Relaxed structures from a DFT study of one Ir atom on free-standing graphene with a six-atom hole (one ring) whose 6 rim atoms are replaced by O

They can include metastable forms and reference structures, such as a clean host or a free molecule. Learned potentials proposed many of the starting structures, and made any amorphous part.

A slab (C60IrO6, net moment 3 μB), relaxed in r2SCAN+rVV10:
67
Lattice="14.7285 0 0 -7.3642 12.7552 0 0 0 14" pbc="T T F"
O 12.253 1.395 5.857
O 0.028 2.834 5.946
C 3.64 0.707 5.993
C 6.121 0.708 6.003
C 8.598 0.706 6.013
C 11.073 0.695 5.972
O 2.449 1.42 5.992
C 4.885 1.404 5.999
C 7.359 1.42 6.01
C 9.833 1.397 6.014
C 2.442 2.809 6.006
C 4.899 2.829 6.001
C 7.358 2.829 6.002
C 9.821 2.827 6.027
C 1.224 3.514 6.014
C 3.663 3.536 6.005
C 6.123 3.538 6
C 8.593 3.539 6.006
C 1.237 4.938 6.027
C 11.05 4.942 6.049
C 3.676 4.955 6.008
C 6.131 4.966 5.998
C 8.595 4.963 6.007
C -2.439 5.659 6.034
C 0.003 5.663 6.022
C 2.453 5.661 6.017
C 4.913 5.672 6
C 7.362 5.686 5.998
C 9.819 5.665 6.011
C -2.452 7.085 5.995
C 0.001 7.083 5.994
C 2.454 7.092 6.003
C 4.915 7.101 5.995
C 7.362 7.101 5.991
C 9.814 7.099 5.993
C -3.691 7.806 5.988
C -1.231 7.793 5.991
C 1.234 7.797 5.991
C 3.69 7.808 5.994
C 6.136 7.825 5.988
C 8.595 7.823 5.986
C -3.709 9.223 5.983
C -1.241 9.223 5.986
C 1.238 9.221 5.985
C 3.705 9.226 5.982
C 8.574 9.248 5.98
C 6.152 9.252 5.978
C -2.467 9.93 5.985
C -0.003 9.929 5.986
C 2.464 9.927 5.983
O 7.365 9.931 5.974
C -4.933 9.953 5.981
C 4.931 9.956 5.971
O -4.92 11.342 5.982
C -0.005 11.337 5.993
O 4.909 11.343 5.953
C -2.481 11.354 5.989
C 2.47 11.351 5.986
C -1.244 12.049 5.996
C 1.234 12.048 5.997
C 3.71 12.044 5.975
C -3.725 12.053 5.989
C 11.043 3.529 6.092
C -1.215 4.959 6.082
C 12.28 2.748 6.267
C -1.172 3.503 6.286
Ir 12.865 3.125 8.143

A slab (C60IrO6, net moment 1 μB), relaxed in r2SCAN+rVV10:
67
Lattice="14.7285 0 0 -7.3642 12.7552 0 0 0 14" pbc="T T F"
O 2.447 1.411 6.344
O 12.282 1.415 6.342
O -0.004 2.827 6.338
O 7.36 9.93 6.343
O -4.917 11.345 6.339
O 4.917 11.34 6.337
C 3.645 0.704 6.353
C 6.124 0.707 6.362
C 8.605 0.707 6.362
C 11.085 0.704 6.353
C 4.888 1.403 6.36
C 7.364 1.42 6.363
C 9.841 1.403 6.36
C 2.429 2.803 6.354
C 4.897 2.828 6.362
C 7.363 2.828 6.364
C 9.829 2.829 6.361
C 12.295 2.807 6.352
C -1.215 3.51 6.351
C 1.21 3.506 6.352
C 3.656 3.53 6.36
C 6.123 3.536 6.364
C 8.603 3.536 6.363
C 11.069 3.533 6.359
C -1.231 4.935 6.357
C 1.227 4.933 6.358
C 3.672 4.949 6.362
C 6.129 4.964 6.364
C 8.596 4.964 6.363
C 11.052 4.951 6.361
C -2.451 5.658 6.361
C -0.001 5.657 6.358
C 2.448 5.656 6.361
C 4.91 5.667 6.363
C 7.363 5.684 6.363
C 9.815 5.669 6.362
C -2.454 7.089 6.361
C -0.001 7.072 6.361
C 2.45 7.087 6.362
C 4.913 7.098 6.362
C 7.363 7.099 6.361
C 9.812 7.1 6.361
C -3.692 7.807 6.361
C -1.235 7.792 6.361
C 1.232 7.791 6.361
C 3.688 7.804 6.361
C 6.133 7.821 6.36
C 8.591 7.823 6.36
C -3.708 9.225 6.358
C -1.241 9.22 6.361
C 1.239 9.219 6.361
C 3.704 9.223 6.357
C 6.149 9.246 6.352
C 8.575 9.25 6.353
C -2.467 9.928 6.359
C -0.001 9.928 6.361
C 2.465 9.927 6.358
C 4.93 9.949 6.351
C -4.935 9.953 6.352
C 0 11.335 6.362
C -2.477 11.353 6.358
C 2.477 11.353 6.358
C -1.24 12.049 6.362
C 1.241 12.048 6.361
C -3.719 12.052 6.352
C 3.721 12.052 6.351
Ir 14.72 0 7.663

A slab (C60IrO6, net moment 3 μB), relaxed in r2SCAN+rVV10:
67
Lattice="14.7285 0 0 -7.3642 12.7552 0 0 0 14" pbc="T T F"
O 8.027 9.638 5.151
C 7.973 9.774 6.295
Ir 8.053 9.665 8.126
C -4.814 10.068 8.424
C 8.499 7.791 8.544
C 7.299 7.049 8.644
C 9.759 7.133 8.58
C -3.717 7.842 8.589
C 6.094 9.196 8.571
C -3.66 9.273 8.589
O -4.757 11.425 8.559
C 11.097 0.693 8.739
O 12.283 1.419 8.714
O -0.024 2.817 8.749
C 12.283 2.808 8.718
C -1.228 3.512 8.729
C 11.059 3.542 8.715
C -1.255 4.938 8.721
C 8.582 4.962 8.721
C 11.031 4.966 8.685
C -2.475 5.67 8.683
C 7.333 5.65 8.729
C 9.79 5.691 8.666
C -2.488 7.108 8.664
C -1.249 7.798 8.723
C 6.055 7.769 8.667
C -2.423 9.95 8.713
C 4.896 9.886 8.683
O 4.9 11.296 8.65
C 3.735 12.029 8.727
C -3.61 12.104 8.736
C 3.699 0.739 8.803
C 6.16 0.715 8.849
C 8.625 0.705 8.813
O 2.476 1.393 8.78
C 4.923 1.42 8.848
C 7.39 1.424 8.836
C 9.857 1.399 8.775
C 2.421 2.784 8.798
C 4.902 2.832 8.845
C 7.371 2.829 8.817
C 9.831 2.826 8.753
C 1.194 3.485 8.778
C 3.645 3.511 8.827
C 6.123 3.528 8.828
C 8.604 3.536 8.768
C 1.203 4.914 8.785
C 3.645 4.923 8.822
C 6.106 4.94 8.793
C -0.022 5.648 8.755
C 2.421 5.633 8.808
C 4.876 5.63 8.801
C -0.024 7.065 8.763
C 2.419 7.062 8.808
C 4.862 7.051 8.762
C 1.209 7.779 8.798
C 3.647 7.772 8.793
C -1.217 9.222 8.752
C 1.232 9.206 8.804
C 3.668 9.192 8.78
C 0.014 9.927 8.801
C 2.454 9.912 8.797
C 0.035 11.336 8.824
C 2.489 11.34 8.783
C -2.404 11.372 8.769
C 1.265 12.047 8.816
C -1.185 12.061 8.828

A slab (C60IrO6, net moment 3 μB), relaxed in r2SCAN+rVV10:
67
Lattice="14.7285 0 0 -7.3642 12.7552 0 0 0 14" pbc="T T F"
O 8.212 9.717 5.967
C 8.709 9.28 7.177
Ir 7.222 10.628 7.346
C 8.592 7.823 7.511
C 7.344 7.143 7.604
C -4.791 9.934 7.567
O -4.842 11.313 7.558
O 2.44 1.392 7.739
C 8.569 4.978 7.73
C 7.341 5.708 7.7
C 9.797 5.669 7.738
C 9.796 7.099 7.664
C -3.682 7.784 7.749
C 6.081 7.844 7.693
C 5.973 9.269 7.701
C -3.688 12.053 7.727
C 3.646 0.702 7.768
C 4.879 1.407 7.819
O -0.028 2.796 7.845
C 2.411 2.784 7.804
C 4.882 2.832 7.808
C 7.342 2.838 7.811
C 9.8 2.829 7.828
C 1.186 3.477 7.846
C 3.636 3.52 7.816
C 6.105 3.549 7.794
C 8.577 3.545 7.789
C 11.045 3.523 7.825
C 3.646 4.938 7.849
C 11.031 4.941 7.799
C 6.109 4.979 7.766
C -2.469 5.634 7.833
C 4.88 5.666 7.811
C -2.47 7.067 7.841
C 4.874 7.097 7.823
C -3.647 9.211 7.77
C -2.458 11.348 7.839
C 6.113 0.712 7.861
C 8.577 0.711 7.903
C 11.048 0.699 7.905
C 7.345 1.428 7.862
C 9.81 1.406 7.882
O 12.25 1.397 7.872
C 12.267 2.789 7.851
C -1.237 3.484 7.851
C -1.255 4.908 7.865
C 1.198 4.904 7.893
C -0.026 5.627 7.909
C 2.415 5.629 7.902
C -1.248 7.772 7.924
C 3.631 7.773 7.939
C -1.238 9.204 7.942
C -2.433 9.925 7.875
C 4.767 9.886 7.923
C -1.241 12.053 7.897
C -0.028 7.046 7.954
C 2.409 7.056 7.958
C 1.194 7.768 7.995
C 1.187 9.2 8.02
C 3.587 9.189 8.002
C -0.024 9.921 7.987
C 2.385 9.917 8.033
C -0.017 11.332 7.96
C 2.431 11.345 7.992
O 4.845 11.301 7.971
C 1.211 12.051 7.96
C 3.669 12.051 7.952

A slab (C60IrO6, net moment 3 μB), relaxed in r2SCAN+rVV10:
67
Lattice="14.7285 0 0 -7.3642 12.7552 0 0 0 14" pbc="T T F"
C 1.187 7.769 6.016
C 1.18 9.202 5.99
C 3.579 9.191 6
C -0.031 9.922 6.025
C 2.378 9.919 5.971
C 2.423 11.347 6.01
O 4.837 11.303 6.016
C 1.203 12.053 6.046
C 3.661 12.053 6.043
C 8.57 0.712 6.102
C 11.04 0.7 6.092
C 7.337 1.43 6.146
C 9.802 1.408 6.118
O 12.242 1.398 6.122
C 12.26 2.79 6.146
C -1.262 4.91 6.139
C 1.191 4.906 6.118
C -0.033 5.629 6.099
C 2.408 5.631 6.11
C -0.035 7.048 6.057
C 2.401 7.057 6.052
C -1.255 7.774 6.086
C 3.624 7.775 6.067
C -1.245 9.205 6.071
C -2.44 9.926 6.141
C 4.76 9.889 6.07
C -0.025 11.334 6.051
C -1.248 12.055 6.118
C 3.638 0.704 6.249
C 6.106 0.713 6.153
C 4.872 1.408 6.196
O -0.035 2.797 6.16
C 2.403 2.786 6.209
C 4.874 2.834 6.205
C 7.335 2.84 6.195
C 9.792 2.831 6.17
C -1.244 3.485 6.151
C 1.179 3.479 6.164
C 3.628 3.522 6.198
C 8.57 3.547 6.211
C 11.037 3.525 6.171
C 6.098 3.55 6.214
C 3.639 4.94 6.163
C 11.024 4.943 6.199
C 6.102 4.981 6.24
C -2.476 5.636 6.169
C 4.872 5.669 6.197
C -2.477 7.068 6.165
C 4.867 7.099 6.182
C -3.654 9.213 6.244
C -2.465 11.35 6.178
O 2.432 1.393 6.276
C 8.562 4.98 6.27
C 7.333 5.71 6.301
C 9.789 5.671 6.261
C 9.789 7.1 6.338
C -3.689 7.785 6.258
C 6.074 7.847 6.304
C 5.967 9.272 6.286
C -3.695 12.054 6.292
C 7.337 7.145 6.395
C -4.798 9.935 6.45
C 8.585 7.824 6.491
O -4.849 11.314 6.46
Ir 7.22 10.631 6.632
C 8.7 9.28 6.829
O 8.185 9.72 8.029
